Relaxed structures: amorphous Fe55B26Nb19

A learned potential made each cell by melting and quenching, and DFT then relaxed it at 0 K.

A cell of the glass, with its volume free (B25Fe54Nb19), relaxed in r2SCAN:
98
Lattice="10.3718 0 0 0 10.3718 0 0 0 10.3718" pbc="T T T"
B 5.954 1.555 0.102
B 0.974 5.367 0.169
Fe 8.313 7.49 0.458
Fe 4.715 3.277 0.646
Nb 9.806 3.477 0.698
Fe 5.856 7.342 0.825
Nb 7.012 10.084 0.885
Fe 2.199 2.409 1.048
Fe 1.134 8.672 1.367
Fe 0.563 0.816 1.535
Fe 2.693 6.414 1.471
Fe 3.398 8.7 1.649
Nb 4.378 0.798 1.717
Nb 6.88 2.933 1.743
Fe 7.644 5.595 1.842
Nb 10.152 6.434 1.857
B 3.348 4.055 2.021
B 5.338 9.028 2.147
Fe 5.109 5.348 2.177
Fe 1.341 4.452 2.251
Fe 8.787 1.329 2.391
B 0.469 2.606 2.58
B 4.555 7.398 2.633
Nb 9.417 9.205 2.899
Fe 4.793 3.103 3.226
Fe 6.53 0.377 3.326
Nb 6.901 7.797 3.329
Nb 2.047 10.161 3.286
Fe 2.449 2.414 3.368
Nb 9.122 3.887 3.532
Fe 2.956 4.868 3.946
B 0.558 5.407 3.925
Nb 1.902 7.416 3.884
Fe 0.187 1.24 4.136
Fe 6.862 5.073 4.123
Fe 4.369 8.988 4.054
Fe 4.293 0.966 4.298
Fe 9.309 6.746 4.41
Fe 4.865 6.447 4.498
B 4.958 4.372 4.81
Fe 8.468 0.461 4.885
Nb 6.583 2.482 4.973
B 8.366 8.656 5.053
B 2.293 1.388 5.181
Nb 0.931 3.417 5.307
Fe 0.016 9.06 5.318
B 5.459 8.092 5.508
B 9.106 2.44 5.553
Fe 6.463 9.884 5.63
Fe 3.792 2.921 5.807
Fe 1.222 5.939 5.837
Fe 7.22 7.085 5.792
Fe 2.234 9.739 5.798
Fe 3.45 7.691 6.207
Nb 8.686 4.702 6.267
Fe 3.583 5.312 6.276
Fe 4.355 0.527 6.537
Fe 10.267 0.871 6.482
B 1.391 7.917 6.502
B 5.339 6.773 6.691
Nb 5.988 4.537 7.019
Fe 9.765 7.118 7
Fe 7.681 1.798 7.214
B 2.035 4.147 7.154
Fe 8.341 9.371 7.217
B 5.273 2.245 7.26
B 0.381 4.753 7.317
Nb 2.162 1.487 7.534
Fe 5.348 8.731 7.513
Fe 9.771 2.883 7.839
Fe 0.402 9.275 7.921
Fe 7.302 6.686 8.062
Fe 3.722 3.689 8.243
Fe 2.689 8.77 8.199
B 9.336 0.777 8.316
B 7.887 3.739 8.409
Nb 1.922 6.262 8.371
B 3.919 10.249 8.433
Fe 5.99 0.512 8.456
B 9.028 7.883 8.808
B 7.855 0.137 8.92
Nb 4.609 6.695 8.944
Fe 6.118 2.918 9.025
Fe 1.189 3.848 9.074
Nb 9.417 5.485 9.149
Fe 6.993 8.622 9.227
Fe 4.097 1.478 9.547
Fe 0.473 1.556 9.54
B 2.51 2.549 9.518
B 5.047 4.578 9.473
Fe 8.14 1.939 9.841
Fe 0.503 7.592 9.846
Fe 6.941 5.026 9.978
Fe 4.629 9.209 10.07
B 2.687 7.977 10.159
Nb 9.574 9.763 10.213
Fe 2.237 10.243 10.156
Fe 3.045 4.699 10.356

A cell of the glass, with its volume free (B27Fe56Nb19), relaxed in r2SCAN:
102
Lattice="10.4648 0 0 0 10.4648 0 0 0 10.4648" pbc="T T T"
B 0.701 2.551 0.147
Nb 3.279 5.446 0.15
Fe 7.603 5.416 0.203
Nb 8.744 2.505 0.323
Fe 1.287 7.296 0.347
Fe 8.509 9.796 0.468
Fe 0.269 0.521 0.648
B 5.403 4.55 0.597
B 4.896 9.076 0.691
Nb 0.146 4.848 0.758
Nb 6.188 0.772 0.883
B 1.426 9.381 0.942
Nb 3.145 0.623 1.066
B 7.912 7.623 1.104
Fe 2.336 3.519 1.284
Nb 5.655 6.854 1.445
B 6.694 8.97 1.419
Fe 4.607 2.824 1.498
Fe 6.726 3.768 1.93
Fe 10.136 8.433 1.858
B 2.027 5.826 2.006
Nb 2.94 8.115 2.066
Fe 0.553 2.34 2.18
Nb 8.558 5.784 2.536
B 0.645 6.673 2.472
Fe 9.062 0.755 2.58
B 7.178 10.096 2.662
B 4.605 1.173 2.827
Fe 5.077 9.536 2.783
Fe 1.081 0.004 2.913
Fe 8.916 3.241 2.885
Nb 4.013 4.961 3.062
Fe 7.901 8.241 3.097
B 3.269 0.103 3.378
Fe 0.865 4.652 3.362
Fe 2.836 2.394 3.521
B 5.036 2.775 3.488
Fe 6.698 1.407 3.574
B 4.55 7.434 3.642
B 9.577 9.29 3.681
Fe 6.122 6.127 3.775
Fe 2.421 6.629 4.168
Fe 9.921 6.948 4.175
B 8.009 10.2 4.218
Fe 6.73 3.895 4.276
Fe 0.514 2.37 4.526
Fe 6.178 8.751 4.73
Nb 1.008 8.556 4.838
Fe 3.616 8.897 4.818
Fe 8.485 2.049 5.003
Fe 9.539 4.394 5.035
Fe 9.981 0.27 5.076
Fe 2.039 0.366 5.085
Nb 4.652 0.95 5.171
Fe 2.467 4.389 5.223
B 0.762 5.749 5.271
Fe 4.575 3.493 5.495
Nb 7.74 6.246 5.472
B 2.383 2.327 5.634
Fe 8.826 8.802 5.623
Nb 4.514 6.47 5.861
B 6.573 2.45 5.998
B 7.733 3.852 5.986
Fe 7.212 0.281 6.158
B 2.021 6.06 6.45
Fe 0.55 1.477 6.905
Fe 2.486 8.046 6.907
Fe 7.029 8.089 6.858
B 9.153 0.239 7.034
Nb 0.711 4.025 7.019
B 8.63 4.789 7.114
Nb 10.109 6.863 7.112
Fe 2.935 0.178 7.202
Nb 5.025 9.257 7.202
Fe 6.055 4.178 7.295
Fe 0.534 9.561 7.307
Fe 3.196 2.656 7.411
Fe 5.445 1.691 7.748
Nb 8.368 2.503 7.706
Fe 3.444 5.025 7.786
B 5.651 7.009 7.896
Fe 7.674 6.327 8.211
Fe 8.723 8.935 8.201
B 1.423 8.017 8.649
Fe 7.277 0.369 8.825
Fe 1.389 6.03 8.762
B 3.546 1.166 8.93
B 7.552 4.375 8.856
Fe 9.737 0.686 8.991
B 10.355 2.793 8.983
Fe 9.577 4.767 8.954
Fe 1.588 1.443 9.086
Fe 1.753 3.794 9.315
Fe 5.59 5.499 9.259
Nb 3.858 7.638 9.299
Fe 4.879 10.326 9.43
Fe 2.4 9.709 9.475
Nb 6.662 8.273 9.648
Fe 4.111 3.009 9.652
Fe 0.091 9.047 9.761
Fe 6.434 3.002 9.857
Fe 9.283 7.078 10.07

A cell of the glass, with its volume free (B25Fe54Nb19), relaxed in r2SCAN:
98
Lattice="10.357 0 0 0 10.357 0 0 0 10.357" pbc="T T T"
Fe 7.759 1.106 0.141
Fe 3.412 6.08 0.103
Fe 6.341 9.383 0.221
Fe 5.058 4.48 0.417
Fe 5.607 7.055 0.417
Fe 9.33 4.573 0.453
B 9.476 2.461 0.636
Fe 3.136 3.169 0.89
Fe 8.792 9.302 0.994
B 2.97 0.916 1.06
Nb 1.178 9.636 1.072
B 6.358 2.078 1.185
B 2.053 7.183 1.442
Fe 1.167 1.902 1.648
Nb 1.367 4.804 1.895
Nb 7.172 5.478 1.92
Fe 4.724 1.119 2.004
Nb 9.98 7.075 1.992
Nb 4.117 8.69 2.033
Fe 8.049 2.936 2.077
Fe 9.405 0.988 2.176
Fe 7.059 7.991 2.277
Fe 5.499 3.431 2.372
B 9.334 4.76 2.541
Nb 4.021 5.761 2.61
Nb 6.987 0.228 2.694
B 1.906 6.775 3.105
Fe 2.539 0.51 3.208
Fe 1.526 8.686 3.219
B 0.513 0.229 3.304
Fe 9.31 9.059 3.54
Nb 3.195 2.909 3.592
B 10.263 5.354 3.844
B 5.687 8.856 3.784
B 8.253 1.988 3.902
Nb 0.22 2.888 3.893
B 6.136 4.806 3.866
Fe 5.82 6.836 4.089
Fe 4.598 0.134 4.213
Fe 8.233 4.094 4.216
Fe 8.44 6.565 4.165
B 7.308 8.46 4.361
Fe 1.943 5.329 4.5
Fe 3.442 8.023 4.508
Nb 6.05 2.509 4.611
Fe 9.433 0.729 4.815
Fe 4.354 4.776 4.908
Fe 0.582 7.284 4.889
Fe 7.211 0.111 5.242
Nb 1.2 9.8 5.526
Fe 2.772 1.33 5.6
B 7.035 7.257 5.712
B 0.663 1.728 5.95
Fe 9.907 5.368 5.895
Fe 5.621 8.783 5.947
B 3.617 9.679 5.911
B 4.176 2.971 5.97
Fe 8.716 8.653 6.026
Nb 6.933 4.974 6.137
Nb 1.987 3.719 6.304
Fe 4.735 6.62 6.422
Fe 4.994 0.917 6.457
Fe 9.598 3.171 6.501
B 1.484 6.089 6.457
Fe 7.611 1.983 6.626
Fe 2.582 7.999 6.835
B 4.312 4.556 6.988
Fe 9.667 0.459 7.117
B 3.533 2.062 7.453
Fe 5.528 2.932 7.595
Fe 7.322 7.408 7.682
Nb 10.345 7.355 7.787
Fe 1.425 1.743 7.947
Fe 3.258 10.304 7.87
B 7.419 3.647 8.016
Nb 6.595 10.153 8.047
Fe 2.812 5.914 8.084
Fe 0.688 4.657 8.211
Fe 8.686 5.239 8.271
Fe 1.075 9.678 8.544
B 8.426 0.974 8.561
Nb 4.632 8.021 8.615
B 7.079 2.051 8.701
Nb 5.805 5.344 8.71
Fe 9.19 2.844 8.826
Fe 3.429 3.713 8.8
Fe 8.826 9.336 8.881
Fe 2.199 7.961 9.636
Nb 4.862 1.688 9.754
Fe 10.156 0.833 9.875
B 2.088 1.046 9.923
B 2.062 4.712 9.881
Fe 0.939 3.052 9.97
B 10.254 8.217 10.038
Fe 0.646 6.192 10.052
Nb 8.18 7.074 10.062
Fe 3.771 9.819 10.145
Fe 7.19 3.567 10.188

A cell of the glass, with its volume free (B27Fe56Nb19), relaxed in r2SCAN:
102
Lattice="10.4477 0 0 0 10.4477 0 0 0 10.4477" pbc="T T T"
Fe 0.898 1.252 0.015
Fe 10.302 7.582 0.287
Fe 1.661 5.586 0.431
Fe 2.797 10.145 0.402
Nb 4.834 1.963 0.548
Fe 5.869 7.797 0.696
B 7.168 1.85 0.962
Fe 2.004 8.004 0.989
Fe 8.737 0.474 1.063
B 4.056 8.603 1.304
Fe 6.966 3.798 1.437
Fe 0.377 9.703 1.442
Fe 3.165 3.966 1.525
Nb 9.426 5.349 1.522
Fe 6.463 10.347 1.639
Fe 0.811 3.223 1.779
B 5.184 4.523 1.786
B 4.343 10.324 1.79
Fe 6.847 6.088 1.97
Nb 3.774 6.34 1.997
Nb 8.411 8.355 1.959
B 0.007 1.228 2.077
Nb 2.463 1.457 2.386
Fe 8.962 2.698 2.36
B 1.363 5.101 2.36
Fe 2.882 9.138 3.002
Fe 6.818 1.886 3.05
Fe 4.671 3.053 3.099
Nb 0.728 7.219 3.119
B 7.974 4.389 3.164
Nb 5.55 8.329 3.3
Fe 8.877 0.372 3.392
Fe 4.782 0.56 3.676
B 10.39 1.968 3.743
B 6.777 10.312 3.736
Fe 0.837 0.049 3.754
Fe 2.57 4.492 3.884
B 9.741 8.913 3.946
Nb 10.343 4.336 4.032
Nb 5.69 5.053 4.09
B 3.557 2.068 4.428
Nb 8.282 6.434 4.355
B 2.746 0.389 4.567
Fe 3.347 6.931 4.567
Fe 8.354 2.721 4.779
Fe 7.859 9.044 4.827
Fe 1.598 2.155 5.041
B 7.57 0.803 5.064
Fe 1.429 8.689 5.097
Fe 3.857 9.234 5.277
Fe 5.862 2.241 5.385
Fe 3.764 3.703 5.744
Nb 9.849 0.356 5.756
Fe 0.617 6.069 5.829
Fe 5.759 7.715 5.754
B 1.627 4.1 5.853
B 2.647 5.537 5.883
Fe 9.773 8.111 5.901
Fe 5.978 10.173 5.908
B 9.13 4.965 6.043
B 6.578 5.977 6.077
Fe 3.948 1.21 6.281
Fe 7.137 4.093 6.307
Fe 10.125 3.154 6.367
Fe 4.586 5.771 6.585
Fe 2.084 10.363 6.69
Fe 8.256 6.719 7.051
Nb 2.787 7.706 7.241
Fe 2.122 2.532 7.335
B 0.472 9.215 7.262
B 4.161 9.825 7.304
Nb 7.929 1.654 7.397
Fe 7.848 9.281 7.391
B 10.128 5.251 7.468
Fe 5.523 0.911 8.125
Fe 0.402 0.968 8.09
Nb 4.596 3.399 8.136
Nb 2.056 5.177 8.136
Fe 10.402 7.38 8.09
Fe 8.475 4.307 8.186
Fe 6.426 5.467 8.201
Nb 5.66 8.109 8.302
Fe 0.255 3.273 8.541
B 4.365 5.877 8.639
Fe 3.169 0.861 8.784
B 3.603 9.23 8.88
Fe 1.452 9.207 9.144
Fe 6.69 3.055 9.414
Nb 9.388 9.719 9.416
Fe 10.124 5.463 9.519
B 1.481 7.113 9.461
Fe 7.158 0.668 9.707
Nb 8.007 7.038 9.742
Fe 2.51 3.003 9.86
Fe 3.573 7.347 9.887
B 3.525 5.046 10.001
B 7.706 4.782 10.193
Fe 5.071 9.836 10.226
Nb 9.071 2.732 10.268
B 7.153 9.158 10.275
B 0.674 3.865 10.388
Fe 5.538 5.347 10.373
